Relaxed surfaces of YMo6S8 (R-3)

Miller indices refer to the conventional cell with roughly a = 9.1 Å, c = 11.3 Å. A slab's termination, or an adsorbate's site, needn't be the most stable one. Unless it was free, the lattice is the bulk crystal's, which may come from another functional.

A (10-11) slab (24 Mo, 32 S and 4 Y atoms), relaxed in r2SCAN with the first 30 atoms held:
60
Lattice="6.487 0 0 0.0929 12.9736 0 0 0 28.2733" pbc="T T F"
Mo 1.518 2.751 11.282
Mo 1.565 9.237 11.282
Mo 2.917 5.041 11.412
Mo 2.964 11.528 11.412
S 5.705 1.65 11.74
S 5.751 8.137 11.74
S 2.438 0.858 12.516
S 2.484 7.344 12.516
S 5.013 4.977 12.592
S 5.059 11.464 12.592
Mo 3.819 2.89 12.664
Mo 3.865 9.377 12.664
S 1.691 4.13 13.314
S 1.737 10.617 13.314
Y 0.046 0.046 14.137
Y 0.093 6.533 14.137
S 4.936 2.449 14.96
S 4.982 8.936 14.96
Mo 2.808 3.689 15.609
Mo 2.854 10.176 15.609
S 1.614 1.602 15.682
S 1.66 8.089 15.682
S 4.189 5.722 15.757
S 4.235 12.208 15.757
S 0.921 4.929 16.533
S 0.968 11.416 16.533
Mo 3.709 1.538 16.861
Mo 3.756 8.025 16.861
Mo 5.108 3.829 16.991
Mo 5.155 10.315 16.991
S 4.816 2.598 8.366
S 4.871 9.023 8.431
S 1.725 1.768 8.894
Mo 2.837 10.045 9.115
Mo 2.836 3.797 9.172
S 1.572 8.059 9.162
S 4.005 12.15 9.211
S 4.175 5.755 9.346
Y 6.129 0.487 9.353
S 0.925 11.227 9.975
S 0.882 4.852 10.057
Mo 3.62 1.572 10.342
Mo 3.707 8.021 10.363
Mo 5.085 3.826 10.51
Mo 5.092 10.269 10.495
Mo 1.542 2.753 17.763
Mo 1.627 9.283 17.778
Mo 3.007 5.007 17.931
Mo 3.012 11.531 17.91
S 5.744 1.727 18.217
S 5.794 8.326 18.298
S 2.452 0.824 18.927
Y 0.498 6.092 18.92
Mo 3.79 2.783 19.101
S 2.714 7.403 19.063
S 5.148 11.494 19.111
Mo 3.883 9.508 19.158
S 4.902 4.811 19.38
S 1.848 10.53 19.842
S 1.81 3.981 19.907

A (10-11) slab with C added as an adsorbate (1 C, 24 Mo, 32 S and 4 Y atoms), relaxed in r2SCAN with the first 31 atoms held:
61
Lattice="6.487 0 0 0.0929 12.9736 0 0 0 28.2733" pbc="T T F"
S 4.816 2.598 7.116
S 4.871 9.023 7.181
S 1.725 1.768 7.644
Mo 2.836 3.797 7.922
S 1.572 8.059 7.912
Mo 2.837 10.045 7.865
S 4.005 12.15 7.961
Y 6.129 0.487 8.103
S 4.175 5.755 8.096
S 0.925 11.227 8.725
S 0.882 4.852 8.807
Mo 3.62 1.572 9.092
Mo 3.707 8.021 9.113
Mo 5.092 10.269 9.245
Mo 5.085 3.826 9.26
Mo 1.518 2.751 10.032
Mo 1.565 9.237 10.032
Mo 2.917 5.041 10.162
Mo 2.964 11.528 10.162
S 5.705 1.65 10.49
S 5.751 8.137 10.49
S 2.438 0.858 11.266
S 5.013 4.977 11.342
S 2.484 7.344 11.266
S 5.059 11.464 11.342
Mo 3.819 2.89 11.414
Mo 3.865 9.377 11.414
S 1.691 4.13 12.064
S 1.737 10.617 12.064
Y 0.046 0.046 12.887
Y 0.093 6.533 12.887
S 4.96 2.415 13.701
S 5.022 8.909 13.713
S 1.67 1.518 14.445
Mo 2.822 3.614 14.378
S 1.699 8.029 14.43
Mo 2.882 10.123 14.358
S 4.276 12.147 14.543
S 4.19 5.653 14.567
S 0.865 4.835 15.297
S 1 11.327 15.323
Mo 3.78 1.486 15.638
Mo 3.803 7.99 15.623
Mo 5.137 3.752 15.8
Mo 5.192 10.273 15.781
Mo 1.651 9.207 16.528
Mo 1.597 2.664 16.562
Mo 2.983 4.928 16.696
Mo 3.042 11.447 16.695
S 5.801 1.668 17.03
S 5.827 8.195 17.062
S 2.554 0.765 17.711
C 4.734 4.652 17.653
S 2.653 7.255 17.76
Y 0.341 5.831 17.859
Mo 3.888 9.379 17.912
S 5.156 11.373 17.93
Mo 3.852 2.715 18.002
S 1.872 10.435 18.608
S 1.87 3.86 18.709
S 5.033 4.581 19.368

A (10-11) slab with O added as an adsorbate (24 Mo, 1 O, 32 S and 4 Y atoms), relaxed in r2SCAN with the first 31 atoms held:
61
Lattice="6.487 0 0 0.0929 12.9736 0 0 0 28.2733" pbc="T T F"
S 4.816 2.598 7.116
S 4.871 9.023 7.181
S 1.725 1.768 7.644
Mo 2.836 3.797 7.922
S 1.572 8.059 7.912
Mo 2.837 10.045 7.865
S 4.005 12.15 7.961
Y 6.129 0.487 8.103
S 4.175 5.755 8.096
S 0.925 11.227 8.725
S 0.882 4.852 8.807
Mo 3.62 1.572 9.092
Mo 3.707 8.021 9.113
Mo 5.092 10.269 9.245
Mo 5.085 3.826 9.26
Mo 1.518 2.751 10.032
Mo 1.565 9.237 10.032
Mo 2.917 5.041 10.162
Mo 2.964 11.528 10.162
S 5.705 1.65 10.49
S 5.751 8.137 10.49
S 2.438 0.858 11.266
S 5.013 4.977 11.342
S 2.484 7.344 11.266
S 5.059 11.464 11.342
Mo 3.819 2.89 11.414
Mo 3.865 9.377 11.414
S 1.691 4.13 12.064
S 1.737 10.617 12.064
Y 0.046 0.046 12.887
Y 0.093 6.533 12.887
S 4.915 2.423 13.716
S 5.033 8.944 13.687
S 1.596 1.536 14.427
Mo 2.764 3.64 14.368
S 1.765 8.069 14.383
Mo 2.933 10.162 14.384
S 4.162 5.66 14.545
S 4.312 12.174 14.59
S 0.868 4.875 15.305
S 1.044 11.35 15.375
Mo 3.688 1.479 15.615
Mo 3.837 7.959 15.56
Mo 5.053 3.746 15.801
Mo 5.216 10.274 15.804
Mo 1.503 2.713 16.521
Mo 1.757 9.215 16.519
S 6.006 8.089 16.615
Mo 2.907 4.984 16.678
Mo 3.11 11.505 16.738
S 5.691 1.678 17.034
S 2.465 0.798 17.692
S 2.667 7.29 17.745
Mo 3.75 2.82 17.878
S 4.949 4.887 17.983
S 5.17 11.285 18.012
Mo 4.343 9.026 18.146
S 1.702 4.047 18.622
S 2.277 10.28 18.613
Y 0.25 6.62 18.699
O 5.313 8.058 19.405

A (10-11) slab (24 Mo, 32 S and 4 Y atoms), relaxed in r2SCAN with the first 31 atoms held:
60
Lattice="6.487 0 0 0.0929 12.9736 0 0 0 28.2733" pbc="T T F"
S 4.816 2.598 7.116
S 4.871 9.023 7.181
S 1.725 1.768 7.644
Mo 2.836 3.797 7.922
S 1.572 8.059 7.912
Mo 2.837 10.045 7.865
S 4.005 12.15 7.961
Y 6.129 0.487 8.103
S 4.175 5.755 8.096
S 0.925 11.227 8.725
S 0.882 4.852 8.807
Mo 3.62 1.572 9.092
Mo 3.707 8.021 9.113
Mo 5.092 10.269 9.245
Mo 5.085 3.826 9.26
Mo 1.518 2.751 10.032
Mo 1.565 9.237 10.032
Mo 2.917 5.041 10.162
Mo 2.964 11.528 10.162
S 5.705 1.65 10.49
S 5.751 8.137 10.49
S 2.438 0.858 11.266
S 5.013 4.977 11.342
S 2.484 7.344 11.266
S 5.059 11.464 11.342
Mo 3.819 2.89 11.414
Mo 3.865 9.377 11.414
S 1.691 4.13 12.064
S 1.737 10.617 12.064
Y 0.046 0.046 12.887
Y 0.093 6.533 12.887
S 4.941 2.445 13.737
S 5.02 8.911 13.712
Mo 2.879 10.123 14.344
S 1.619 1.564 14.395
Mo 2.829 3.645 14.397
S 1.702 8.028 14.447
S 4.249 12.154 14.477
S 4.233 5.666 14.644
S 0.903 4.867 15.321
S 0.985 11.329 15.273
Mo 3.7 1.461 15.61
Mo 3.814 8.023 15.648
Mo 5.179 10.318 15.75
Mo 5.087 3.701 15.869
Mo 1.524 2.674 16.518
Mo 1.651 9.233 16.528
Mo 2.993 4.921 16.748
Mo 3.019 11.479 16.652
S 5.714 1.6 17.012
S 5.827 8.306 17.086
S 2.416 0.73 17.662
Y 0.465 6.018 17.7
S 2.718 7.339 17.815
Mo 3.751 2.674 17.895
Mo 3.897 9.474 17.929
S 5.156 11.456 17.875
S 4.881 4.701 18.227
S 1.851 10.464 18.594
S 1.767 3.881 18.683
